Relaxed structures from a DFT study of an adlayer of SiH3 on Co(0001)

They can include metastable forms and reference structures, such as a clean host or a free molecule. Learned potentials proposed many of the starting structures, and made any amorphous part.

A slab (Co64H3Si, net moment 102.9 μB), relaxed in rev-vdW-DF2 with the first 32 atoms held:
68
Lattice="9.913 0 0 -4.9565 8.5849 0 0 0 22.5" pbc="T T F"
Co 0 1.431 6
Co 2.478 1.431 6
Co 4.957 1.431 6
Co 7.435 1.431 6
Co -1.239 3.577 6
Co 1.239 3.577 6
Co 3.717 3.577 6
Co 6.196 3.577 6
Co -2.478 5.723 6
Co 0 5.723 6
Co 2.478 5.723 6
Co 4.957 5.723 6
Co -3.717 7.87 6
Co -1.239 7.87 6
Co 1.239 7.87 6
Co 3.717 7.87 6
Co 1.239 0.715 8.001
Co 3.717 0.715 8.001
Co 6.196 0.715 8.001
Co 8.674 0.715 8.001
Co 0 2.862 8.001
Co 2.478 2.862 8.001
Co 4.957 2.862 8.001
Co 7.435 2.862 8.001
Co -1.239 5.008 8.001
Co 1.239 5.008 8.001
Co 3.717 5.008 8.001
Co 6.196 5.008 8.001
Co -2.478 7.154 8.001
Co 0 7.154 8.001
Co 2.478 7.154 8.001
Co 4.957 7.154 8.001
Co 2.487 1.437 10.02
Co 4.964 1.427 10.04
Co 7.445 1.426 10.037
Co -1.23 3.57 10.037
Co 1.241 3.567 10.043
Co 3.72 3.576 10.045
Co 6.199 3.575 10.04
Co -2.471 5.718 10.04
Co 0.005 5.72 10.039
Co 2.481 5.721 10.04
Co 4.959 5.721 10.045
Co -3.718 7.859 10.02
Co -1.236 7.868 10.035
Co 1.245 7.867 10.039
Co 3.727 7.873 10.043
Co 0.002 1.43 10.061
Co 1.305 0.677 11.976
Co 3.718 0.714 11.977
Co 6.18 0.715 11.98
Co 2.487 2.853 11.983
Co 4.951 2.86 11.982
Co 7.412 2.875 11.963
Co -1.246 5.022 11.98
Co 1.248 5.02 11.977
Co 3.717 5.008 11.982
Co 6.194 5.013 11.982
Co 2.472 7.14 11.977
Co -2.477 7.154 11.977
Co -0.003 7.156 11.973
Co 4.968 7.151 11.983
Co 8.608 0.679 12.05
Co -0.001 2.936 12.05
H 8.351 0.735 13.617
H -0.179 3.131 13.617
Si 0.063 1.394 13.686
H 0.191 1.32 15.17

A slab (Co64H3Si, net moment 102.8 μB), relaxed in rev-vdW-DF2 with the first 32 atoms held:
68
Lattice="9.913 0 0 -4.9565 8.5849 0 0 0 22.5" pbc="T T F"
Co 0 1.431 6
Co 2.478 1.431 6
Co 4.957 1.431 6
Co 7.435 1.431 6
Co -1.239 3.577 6
Co 1.239 3.577 6
Co 3.717 3.577 6
Co 6.196 3.577 6
Co -2.478 5.723 6
Co 0 5.723 6
Co 2.478 5.723 6
Co 4.957 5.723 6
Co -3.717 7.87 6
Co -1.239 7.87 6
Co 1.239 7.87 6
Co 3.717 7.87 6
Co 1.239 0.715 8.001
Co 3.717 0.715 8.001
Co 6.196 0.715 8.001
Co 8.674 0.715 8.001
Co 0 2.862 8.001
Co 2.478 2.862 8.001
Co 4.957 2.862 8.001
Co 7.435 2.862 8.001
Co -1.239 5.008 8.001
Co 1.239 5.008 8.001
Co 3.717 5.008 8.001
Co 6.196 5.008 8.001
Co -2.478 7.154 8.001
Co 0 7.154 8.001
Co 2.478 7.154 8.001
Co 4.957 7.154 8.001
Co 0.006 1.428 10.038
Co 2.484 1.431 10.032
Co 4.964 1.427 10.037
Co 7.441 1.428 10.037
Co -1.234 3.575 10.039
Co 3.713 3.57 10.045
Co 6.199 3.575 10.039
Co -2.471 5.719 10.041
Co 0.008 5.717 10.033
Co 2.476 5.713 10.045
Co 4.97 5.724 10.011
Co -3.712 7.869 10.04
Co -1.234 7.866 10.038
Co 1.245 7.867 10.038
Co 3.72 7.863 10.038
Co 1.253 3.579 10.055
Co 1.235 0.698 11.977
Co 3.733 0.7 11.975
Co 6.201 0.713 11.976
Co 8.673 0.707 11.975
Co -0.022 2.846 11.971
Co 2.48 2.792 12.045
Co 4.969 2.862 11.987
Co 7.43 2.856 11.976
Co -1.253 5.007 11.979
Co 1.186 5.04 12.042
Co 3.769 5.033 11.974
Co 6.197 5.006 11.977
Co 4.957 7.149 11.974
Co -2.478 7.15 11.98
Co -0.002 7.168 11.974
Co 2.489 7.158 11.989
H 2.282 2.61 13.622
H 0.935 4.953 13.623
Si 2.549 4.326 13.703
H 2.684 4.404 15.186

A slab (Co64H6Si2, net moment 102 μB), relaxed in rev-vdW-DF2 with the first 32 atoms held:
72
Lattice="9.913 0 0 -4.9565 8.5849 0 0 0 22.5" pbc="T T F"
Co 0 1.431 6
Co 2.478 1.431 6
Co 4.957 1.431 6
Co 7.435 1.431 6
Co -1.239 3.577 6
Co 1.239 3.577 6
Co 3.717 3.577 6
Co 6.196 3.577 6
Co -2.478 5.723 6
Co 0 5.723 6
Co 2.478 5.723 6
Co 4.957 5.723 6
Co -3.717 7.87 6
Co -1.239 7.87 6
Co 1.239 7.87 6
Co 3.717 7.87 6
Co 1.239 0.715 8.001
Co 3.717 0.715 8.001
Co 6.196 0.715 8.001
Co 8.674 0.715 8.001
Co 0 2.862 8.001
Co 2.478 2.862 8.001
Co 4.957 2.862 8.001
Co 7.435 2.862 8.001
Co -1.239 5.008 8.001
Co 1.239 5.008 8.001
Co 3.717 5.008 8.001
Co 6.196 5.008 8.001
Co -2.478 7.154 8.001
Co 0 7.154 8.001
Co 2.478 7.154 8.001
Co 4.957 7.154 8.001
Co 2.478 1.44 10.023
Co 4.96 1.429 10.034
Co 7.439 1.428 10.031
Co -1.235 3.575 10.031
Co 3.709 3.572 10.023
Co 6.191 3.58 10.034
Co -2.475 5.721 10.034
Co 0.004 5.721 10.031
Co 4.956 5.732 10.023
Co -3.726 7.865 10.023
Co -1.244 7.872 10.034
Co 1.243 7.867 10.031
Co -0.004 1.433 10.062
Co 1.234 3.58 10.056
Co 2.474 5.725 10.062
Co 3.713 7.872 10.056
Co 1.304 0.678 11.976
Co 3.716 0.72 11.975
Co 6.176 0.726 11.964
Co 8.628 0.711 12.032
Co -0.019 2.903 12.032
Co 2.496 2.851 11.979
Co 4.952 2.86 11.975
Co 7.406 2.878 11.957
Co -1.258 5.019 11.964
Co 1.193 5.003 12.032
Co 3.782 4.97 11.976
Co 6.195 5.013 11.975
Co 4.975 7.144 11.979
Co -2.483 7.152 11.975
Co -0.028 7.17 11.957
Co 2.459 7.196 12.032
H 8.429 0.819 13.644
H -0.209 3.02 13.645
H 0.995 5.111 13.645
H 2.269 7.313 13.645
Si 0.105 1.368 13.716
Si 2.583 5.661 13.716
H 0.295 1.258 15.194
H 2.774 5.551 15.194

A slab (Co64H6Si2, net moment 101.5 μB), relaxed in rev-vdW-DF2 with the first 32 atoms held:
72
Lattice="9.913 0 0 -4.9565 8.5849 0 0 0 22.5" pbc="T T F"
Co 0 1.431 6
Co 2.478 1.431 6
Co 4.957 1.431 6
Co 7.435 1.431 6
Co -1.239 3.577 6
Co 1.239 3.577 6
Co 3.717 3.577 6
Co 6.196 3.577 6
Co -2.478 5.723 6
Co 0 5.723 6
Co 2.478 5.723 6
Co 4.957 5.723 6
Co -3.717 7.87 6
Co -1.239 7.87 6
Co 1.239 7.87 6
Co 3.717 7.87 6
Co 1.239 0.715 8.001
Co 3.717 0.715 8.001
Co 6.196 0.715 8.001
Co 8.674 0.715 8.001
Co 0 2.862 8.001
Co 2.478 2.862 8.001
Co 4.957 2.862 8.001
Co 7.435 2.862 8.001
Co -1.239 5.008 8.001
Co 1.239 5.008 8.001
Co 3.717 5.008 8.001
Co 6.196 5.008 8.001
Co -2.478 7.154 8.001
Co 0 7.154 8.001
Co 2.478 7.154 8.001
Co 4.957 7.154 8.001
Co -0.006 1.429 10.039
Co 2.475 1.431 10.033
Co 4.961 1.434 10.039
Co 7.443 1.436 10.049
Co -1.244 3.573 10.039
Co 1.252 3.584 10.005
Co 3.729 3.571 10.019
Co 6.201 3.583 10.042
Co -2.478 5.725 10.027
Co -0.001 5.72 10.034
Co 2.479 5.736 10.018
Co -3.716 7.869 10.027
Co -1.234 7.872 10.035
Co 1.244 7.872 10.039
Co 3.725 7.872 10.042
Co 4.959 5.725 10.056
Co 1.247 0.73 11.976
Co 3.709 0.72 11.972
Co 6.166 0.698 11.969
Co 8.65 0.674 12.02
Co 0.052 2.892 11.965
Co 2.474 2.862 11.968
Co 4.929 2.861 11.977
Co 7.386 2.861 12.021
Co -1.223 5.007 11.976
Co 1.236 5.005 11.968
Co 3.649 4.968 11.975
Co 6.242 5.001 12.021
Co -0.001 7.145 11.972
Co 2.464 7.13 11.976
Co -2.455 7.168 11.957
Co 4.974 7.198 12.021
H 8.45 0.552 13.634
H 7.182 2.749 13.635
H 6.479 5.125 13.613
H 5.2 7.34 13.613
Si -1.139 2.204 13.715
Si 4.868 5.671 13.698
H -0.96 2.309 15.194
H 4.711 5.581 15.181

A slab (Co64H6Si2, net moment 101.8 μB), relaxed in rev-vdW-DF2 with the first 32 atoms held:
72
Lattice="9.913 0 0 -4.9565 8.5849 0 0 0 22.5" pbc="T T F"
Co 0 1.431 6
Co 2.478 1.431 6
Co 4.957 1.431 6
Co 7.435 1.431 6
Co -1.239 3.577 6
Co 1.239 3.577 6
Co 3.717 3.577 6
Co 6.196 3.577 6
Co -2.478 5.723 6
Co 0 5.723 6
Co 2.478 5.723 6
Co 4.957 5.723 6
Co -3.717 7.87 6
Co -1.239 7.87 6
Co 1.239 7.87 6
Co 3.717 7.87 6
Co 1.239 0.715 8.001
Co 3.717 0.715 8.001
Co 6.196 0.715 8.001
Co 8.674 0.715 8.001
Co 0 2.862 8.001
Co 2.478 2.862 8.001
Co 4.957 2.862 8.001
Co 7.435 2.862 8.001
Co -1.239 5.008 8.001
Co 1.239 5.008 8.001
Co 3.717 5.008 8.001
Co 6.196 5.008 8.001
Co -2.478 7.154 8.001
Co 0 7.154 8.001
Co 2.478 7.154 8.001
Co 4.957 7.154 8.001
Co 0.009 1.434 10.048
Co 2.475 1.429 10.04
Co 4.957 1.429 10.033
Co 7.438 1.435 10.037
Co -1.229 3.579 10.037
Co 1.237 3.571 10.041
Co 3.729 3.582 10.006
Co 6.202 3.576 10.035
Co -2.469 5.726 10.049
Co -0.004 5.722 10.04
Co 2.478 5.721 10.034
Co 4.959 5.727 10.036
Co -3.707 7.872 10.037
Co -1.241 7.864 10.041
Co 1.251 7.875 10.007
Co 3.723 7.869 10.035
Co 1.217 0.673 12.02
Co 3.727 0.719 11.988
Co 6.184 0.71 11.968
Co 8.641 0.696 11.966
Co 7.407 2.846 11.974
Co -0.044 2.86 12.023
Co 2.529 2.889 11.965
Co 4.949 2.853 11.967
Co -1.262 4.965 12.02
Co 1.248 5.012 11.989
Co 3.706 5.002 11.968
Co 6.162 4.989 11.966
Co 2.471 7.146 11.968
Co 4.929 7.139 11.973
Co -2.521 7.153 12.023
Co 0.051 7.181 11.965
H 1.028 0.547 13.632
H -0.223 2.75 13.649
H -1.45 4.841 13.634
Si 1.355 2.197 13.719
Si -1.123 6.49 13.72
H -2.7 7.043 13.65
H 1.546 2.291 15.197
H -0.93 6.583 15.198
